Relaxed surfaces of NbScN4Zn2 (Pm)

Miller indices refer to the conventional cell with roughly a = 5.6 Å, b = 3.2 Å, c = 5.2 Å, beta = 90.2°. A slab's termination, or an adsorbate's site, needn't be the most stable one. Unless it was free, the lattice is the bulk crystal's, which may come from another functional.

A (101) slab (12 N, 3 Nb, 3 Sc and 6 Zn atoms), relaxed in r2SCAN with the first 8 atoms held:
24
Lattice="3.159 0 0 0 7.6106 0 0 0 24.9765" pbc="T T F"
N 0 3.674 11.313
Sc 1.58 5.204 11.345
N 0 6.702 11.708
Zn 1.58 0.426 11.771
N 1.58 1.824 13.146
Nb 0 3.113 13.119
N 1.58 4.612 13.612
Zn 0 6.049 13.663
N 0 0.171 7.468
Sc 1.58 1.593 7.599
N 0 3.113 7.875
Zn 1.58 4.282 8.126
Nb 0 7.11 9.175
N 1.58 5.824 9.254
N 1.58 1.03 9.728
Zn 0 2.416 9.853
Sc 1.58 1.138 15.173
N 0 7.241 15.165
N 0 2.664 15.622
Zn 1.58 3.997 15.704
N 1.58 5.448 17.026
Nb 0 6.639 16.961
Zn 0 1.795 17.436
N 1.58 0.575 17.484

A (11-1) slab (20 N, 5 Nb, 5 Sc and 10 Zn atoms), relaxed in r2SCAN with the first 12 atoms held:
40
Lattice="6.1362 0 0 -1.5449 6.2323 0 0 0 25.5608" pbc="T T F"
N 1.998 0.605 10.719
N 1.262 3.558 10.824
Zn 4.86 1.231 12.327
Zn 4.093 4.394 12.308
N 3.178 2.515 12.622
N 2.463 5.617 12.667
Sc 2.095 0.457 12.912
Nb 1.183 3.487 12.861
N 0.372 1.803 13.148
N -0.364 4.756 13.253
Zn 2.467 5.592 14.736
Zn 3.233 2.429 14.756
Zn 0.375 5.059 7.737
N 0.336 0.107 7.837
Zn 1.174 1.941 7.775
N -0.392 3.179 7.833
Sc 3.855 4.292 8.09
N 2.153 5.668 8.14
Nb 4.603 1.143 8.244
N 2.981 2.351 8.267
Zn -0.408 3.224 9.936
Zn -1.15 6.166 9.973
N 4.831 1.268 10.178
N 4.058 4.36 10.192
Nb 2.787 2.334 10.567
Sc 2.152 5.484 10.551
N 1.625 3.69 14.862
N 2.382 0.583 15.016
Sc 0.524 1.673 15.388
Nb -0.344 4.71 15.432
N 4.896 3.018 15.571
N 4.158 5.96 15.637
N 0.042 4.803 17.364
Zn 2.303 0.505 17.45
N 0.685 1.71 17.581
Nb 3.957 6.041 17.643
Sc 4.877 2.902 17.708
Zn 1.625 3.498 17.798
N 4.079 0.968 17.925
N 3.334 4.286 18.109
